Relaxed structures from a DFT study of SiH3 adsorbed on Rh(111) precovered with 9.9 Si per nm²

They can include metastable forms and reference structures, such as a clean host or a free molecule. Learned potentials proposed many of the starting structures, and made any amorphous part.

A slab (H3Rh64Si11), relaxed in rev-vdW-DF2 with the first 32 atoms held:
78
Lattice="10.7803 0 0 -5.3901 9.336 0 0 0 25" pbc="T T F"
Rh 0 1.556 6
Rh 2.695 1.556 6
Rh 5.39 1.556 6
Rh 8.085 1.556 6
Rh -1.347 3.89 6
Rh 1.347 3.89 6
Rh 4.043 3.89 6
Rh 6.738 3.89 6
Rh -2.695 6.224 6
Rh 0 6.224 6
Rh 2.695 6.224 6
Rh 5.39 6.224 6
Rh -4.043 8.558 6
Rh -1.348 8.558 6
Rh 1.348 8.558 6
Rh 4.043 8.558 6
Rh 1.347 0.778 8.2
Rh 4.043 0.778 8.2
Rh 6.738 0.778 8.2
Rh 9.433 0.778 8.2
Rh 0 3.112 8.2
Rh 2.695 3.112 8.2
Rh 5.39 3.112 8.2
Rh 8.085 3.112 8.2
Rh -1.347 5.446 8.2
Rh 1.347 5.446 8.2
Rh 4.043 5.446 8.2
Rh 6.738 5.446 8.2
Rh -2.695 7.78 8.2
Rh 0 7.78 8.2
Rh 2.695 7.78 8.2
Rh 5.39 7.78 8.2
Rh -2.691 4.673 10.344
Rh 2.693 0.003 10.388
Rh 10.775 0.003 10.37
Rh -1.347 2.335 10.363
Rh 1.34 2.342 10.37
Rh 4.041 2.332 10.379
Rh 6.745 2.349 10.358
Rh -0.002 4.669 10.364
Rh 2.684 4.676 10.354
Rh 5.393 4.662 10.368
Rh -1.357 6.995 10.359
Rh 1.345 7.004 10.357
Rh 4.041 7.003 10.37
Rh 6.734 7.006 10.365
Rh -0.002 9.329 10.355
Rh 2.688 9.33 10.368
Rh -0.007 1.57 12.634
Rh 5.388 1.569 12.608
Rh 8.059 1.566 12.637
Rh -1.387 3.898 12.615
Rh 4.044 3.887 12.63
Rh 6.732 3.884 12.609
Rh -2.71 6.197 12.618
Rh -0.001 6.241 12.622
Rh 2.668 6.236 12.608
Rh 5.39 6.207 12.635
Rh -4.056 8.553 12.645
Rh 1.32 8.557 12.597
Rh 4.028 8.561 12.645
Rh 2.692 1.557 12.694
Rh 1.346 3.894 12.652
Rh -1.322 8.572 12.658
Si 1.267 0.755 14.388
Si 9.414 2.341 14.438
Si 5.443 3.186 14.433
Si 6.739 6.992 14.446
Si 2.566 9.283 14.427
Si 4.131 0.802 14.468
Si -0.034 4.69 14.472
Si 2.739 4.673 14.459
Si -1.345 6.999 14.46
Si 4.015 6.995 14.468
Si 1.117 0.741 16.738
H 10.558 0.203 17.12
H 1.267 2.153 17.2
H -3.191 9.226 17.309

A slab (H3Rh64Si11), relaxed in rev-vdW-DF2 with the first 32 atoms held:
78
Lattice="10.7803 0 0 -5.3901 9.336 0 0 0 25" pbc="T T F"
Rh 0 1.556 6
Rh 2.695 1.556 6
Rh 5.39 1.556 6
Rh 8.085 1.556 6
Rh -1.347 3.89 6
Rh 1.347 3.89 6
Rh 4.043 3.89 6
Rh 6.738 3.89 6
Rh -2.695 6.224 6
Rh 0 6.224 6
Rh 2.695 6.224 6
Rh 5.39 6.224 6
Rh -4.043 8.558 6
Rh -1.348 8.558 6
Rh 1.348 8.558 6
Rh 4.043 8.558 6
Rh 1.347 0.778 8.2
Rh 4.043 0.778 8.2
Rh 6.738 0.778 8.2
Rh 9.433 0.778 8.2
Rh 0 3.112 8.2
Rh 2.695 3.112 8.2
Rh 5.39 3.112 8.2
Rh 8.085 3.112 8.2
Rh -1.347 5.446 8.2
Rh 1.347 5.446 8.2
Rh 4.043 5.446 8.2
Rh 6.738 5.446 8.2
Rh -2.695 7.78 8.2
Rh 0 7.78 8.2
Rh 2.695 7.78 8.2
Rh 5.39 7.78 8.2
Rh 2.692 0.008 10.371
Rh 5.39 0.007 10.365
Rh 10.772 0.005 10.363
Rh 1.339 2.342 10.366
Rh 4.048 2.341 10.378
Rh 6.741 2.344 10.369
Rh 9.425 2.336 10.365
Rh -2.69 4.671 10.353
Rh -0.003 4.669 10.364
Rh 2.691 4.676 10.361
Rh 5.391 4.665 10.375
Rh -1.36 6.989 10.352
Rh 1.341 7.007 10.356
Rh 4.041 7.003 10.372
Rh 6.732 6.995 10.356
Rh 2.686 9.333 10.371
Rh 0.018 1.556 12.642
Rh -1.377 3.894 12.628
Rh 1.344 3.887 12.628
Rh 6.755 3.899 12.575
Rh -2.711 6.204 12.638
Rh -0.002 6.24 12.629
Rh 2.663 6.24 12.604
Rh -4.058 8.571 12.595
Rh -1.335 8.563 12.599
Rh 1.319 8.553 12.595
Rh 4.03 8.562 12.633
Rh 2.676 1.542 12.664
Rh 5.38 1.548 12.69
Rh 8.066 1.567 12.668
Rh 4.026 3.892 12.669
Rh 5.394 6.216 12.664
Si 5.482 3.214 14.35
Si 2.567 9.264 14.43
Si 1.29 0.71 14.469
Si 4.051 0.671 14.474
Si -1.33 2.33 14.456
Si -0.009 4.691 14.475
Si 2.694 4.698 14.461
Si -1.333 7.046 14.457
Si 3.998 7.008 14.472
Si -4.04 7.075 14.452
Si 5.656 3.352 16.694
H 6.016 4.761 17.035
H 6.753 2.426 17.103
H 4.373 2.968 17.349

A slab (H3Rh64Si11), relaxed in rev-vdW-DF2 with the first 32 atoms held:
78
Lattice="10.7803 0 0 -5.3901 9.336 0 0 0 25" pbc="T T F"
Rh 0 1.556 6
Rh 2.695 1.556 6
Rh 5.39 1.556 6
Rh 8.085 1.556 6
Rh -1.347 3.89 6
Rh 1.347 3.89 6
Rh 4.043 3.89 6
Rh 6.738 3.89 6
Rh -2.695 6.224 6
Rh 0 6.224 6
Rh 2.695 6.224 6
Rh 5.39 6.224 6
Rh -4.043 8.558 6
Rh -1.348 8.558 6
Rh 1.348 8.558 6
Rh 4.043 8.558 6
Rh 1.347 0.778 8.2
Rh 4.043 0.778 8.2
Rh 6.738 0.778 8.2
Rh 9.433 0.778 8.2
Rh 0 3.112 8.2
Rh 2.695 3.112 8.2
Rh 5.39 3.112 8.2
Rh 8.085 3.112 8.2
Rh -1.347 5.446 8.2
Rh 1.347 5.446 8.2
Rh 4.043 5.446 8.2
Rh 6.738 5.446 8.2
Rh -2.695 7.78 8.2
Rh 0 7.78 8.2
Rh 2.695 7.78 8.2
Rh 5.39 7.78 8.2
Rh -2.692 4.674 10.344
Rh -0.004 0.006 10.36
Rh 2.695 0.009 10.381
Rh 1.339 2.349 10.373
Rh 4.051 2.34 10.371
Rh 6.743 2.347 10.361
Rh 9.427 2.334 10.356
Rh -0.004 4.668 10.365
Rh 2.685 4.677 10.363
Rh 5.391 4.662 10.379
Rh -1.356 6.994 10.361
Rh 1.349 6.998 10.374
Rh 4.037 7 10.376
Rh 6.732 6.997 10.353
Rh -0.001 9.325 10.353
Rh 2.684 9.33 10.364
Rh 0.016 1.553 12.634
Rh 5.382 1.556 12.611
Rh 8.062 1.565 12.643
Rh -1.397 3.887 12.604
Rh 4.063 3.876 12.648
Rh 6.734 3.884 12.605
Rh -2.71 6.201 12.626
Rh -0.005 6.243 12.627
Rh 5.401 6.216 12.649
Rh -4.055 8.572 12.601
Rh 1.319 8.559 12.598
Rh 4.035 8.573 12.612
Rh 2.676 1.548 12.662
Rh 1.329 3.886 12.659
Rh 2.674 6.246 12.665
Rh -1.327 8.571 12.661
Si 9.431 2.314 14.443
Si 5.469 3.142 14.427
Si 2.724 4.631 14.387
Si -4.03 7.054 14.447
Si 2.576 9.284 14.423
Si 1.295 0.721 14.468
Si 4.073 0.792 14.478
Si -0.099 4.658 14.453
Si -1.346 7.004 14.467
Si 4.044 7.081 14.462
Si 2.742 4.547 16.74
H 2.229 3.206 17.154
H 4.132 4.743 17.246
H 1.848 5.626 17.254

A slab (H3Rh64Si11), relaxed in rev-vdW-DF2 with the first 32 atoms held:
78
Lattice="10.7803 0 0 -5.3901 9.336 0 0 0 25" pbc="T T F"
Rh 0 1.556 6
Rh 2.695 1.556 6
Rh 5.39 1.556 6
Rh 8.085 1.556 6
Rh -1.347 3.89 6
Rh 1.347 3.89 6
Rh 4.043 3.89 6
Rh 6.738 3.89 6
Rh -2.695 6.224 6
Rh 0 6.224 6
Rh 2.695 6.224 6
Rh 5.39 6.224 6
Rh -4.043 8.558 6
Rh -1.348 8.558 6
Rh 1.348 8.558 6
Rh 4.043 8.558 6
Rh 1.347 0.778 8.2
Rh 4.043 0.778 8.2
Rh 6.738 0.778 8.2
Rh 9.433 0.778 8.2
Rh 0 3.112 8.2
Rh 2.695 3.112 8.2
Rh 5.39 3.112 8.2
Rh 8.085 3.112 8.2
Rh -1.347 5.446 8.2
Rh 1.347 5.446 8.2
Rh 4.043 5.446 8.2
Rh 6.738 5.446 8.2
Rh -2.695 7.78 8.2
Rh 0 7.78 8.2
Rh 2.695 7.78 8.2
Rh 5.39 7.78 8.2
Rh 1.346 7.003 10.345
Rh -0.006 9.332 10.349
Rh 2.691 0.008 10.373
Rh 10.772 0.009 10.372
Rh 1.333 2.342 10.371
Rh 4.052 2.34 10.366
Rh 6.75 2.342 10.382
Rh 9.427 2.336 10.375
Rh -2.685 4.669 10.361
Rh -0.007 4.669 10.366
Rh 2.684 4.676 10.352
Rh 5.4 4.659 10.38
Rh -1.362 6.997 10.356
Rh 4.043 7.005 10.369
Rh 6.735 6.995 10.353
Rh 2.685 9.333 10.368
Rh 2.68 1.549 12.633
Rh 5.374 1.565 12.625
Rh 1.356 3.891 12.629
Rh 4.042 3.884 12.644
Rh 6.73 3.882 12.627
Rh -2.716 6.205 12.632
Rh 2.668 6.236 12.602
Rh -0.001 6.254 12.595
Rh 1.307 8.547 12.566
Rh -4.056 8.565 12.592
Rh -1.332 8.577 12.648
Rh 4.031 8.556 12.63
Rh 0.03 1.549 12.685
Rh 8.055 1.549 12.688
Rh -1.375 3.909 12.656
Rh 5.393 6.213 12.651
Si -1.355 2.346 14.395
Si 5.438 3.17 14.443
Si 0.013 4.772 14.448
Si 2.512 9.21 14.407
Si 1.342 0.693 14.467
Si 4.055 0.788 14.475
Si 2.725 4.685 14.457
Si -1.34 7.023 14.455
Si 4.005 7.002 14.469
Si -4.049 7.058 14.451
Si -1.254 2.299 16.752
H 9.349 0.899 17.238
H 0.059 2.836 17.214
H 8.41 3.158 17.251

A slab (H3Rh64Si11), relaxed in rev-vdW-DF2 with the first 32 atoms held:
78
Lattice="10.7803 0 0 -5.3901 9.336 0 0 0 25" pbc="T T F"
Rh 0 1.556 6
Rh 2.695 1.556 6
Rh 5.39 1.556 6
Rh 8.085 1.556 6
Rh -1.347 3.89 6
Rh 1.347 3.89 6
Rh 4.043 3.89 6
Rh 6.738 3.89 6
Rh -2.695 6.224 6
Rh 0 6.224 6
Rh 2.695 6.224 6
Rh 5.39 6.224 6
Rh -4.043 8.558 6
Rh -1.348 8.558 6
Rh 1.348 8.558 6
Rh 4.043 8.558 6
Rh 1.347 0.778 8.2
Rh 4.043 0.778 8.2
Rh 6.738 0.778 8.2
Rh 9.433 0.778 8.2
Rh 0 3.112 8.2
Rh 2.695 3.112 8.2
Rh 5.39 3.112 8.2
Rh 8.085 3.112 8.2
Rh -1.347 5.446 8.2
Rh 1.347 5.446 8.2
Rh 4.043 5.446 8.2
Rh 6.738 5.446 8.2
Rh -2.695 7.78 8.2
Rh 0 7.78 8.2
Rh 2.695 7.78 8.2
Rh 5.39 7.78 8.2
Rh -2.69 4.674 10.347
Rh 2.691 0.007 10.378
Rh 10.764 0.002 10.383
Rh 1.336 2.343 10.365
Rh 4.054 2.336 10.371
Rh 6.747 2.345 10.373
Rh 9.427 2.337 10.363
Rh -0.001 4.672 10.36
Rh 2.685 4.681 10.353
Rh 5.395 4.661 10.37
Rh -1.358 6.996 10.359
Rh 1.346 7.005 10.358
Rh 4.043 7.006 10.376
Rh 6.736 6.999 10.352
Rh -0.002 9.331 10.356
Rh 2.687 9.331 10.374
Rh 0.018 1.559 12.645
Rh -1.379 3.905 12.604
Rh 1.348 3.888 12.637
Rh 4.041 3.883 12.63
Rh 6.729 3.888 12.613
Rh -2.711 6.201 12.629
Rh -0.001 6.241 12.624
Rh 2.669 6.23 12.612
Rh 5.4 6.206 12.631
Rh 1.304 8.545 12.57
Rh -4.055 8.569 12.607
Rh -1.335 8.574 12.646
Rh 2.673 1.547 12.651
Rh 5.377 1.566 12.651
Rh 8.065 1.584 12.664
Rh 4.034 8.556 12.697
Si -1.34 2.386 14.443
Si 5.434 3.199 14.439
Si -4.035 7.042 14.447
Si 2.528 9.305 14.354
Si 1.295 0.72 14.47
Si 4.046 0.774 14.48
Si -0.019 4.69 14.47
Si 2.725 4.654 14.458
Si 4.057 6.939 14.466
Si -1.338 7.015 14.462
Si 2.232 9.218 16.687
H 1.532 7.939 17.014
H 6.772 1.045 17.084
H 3.553 9.279 17.376
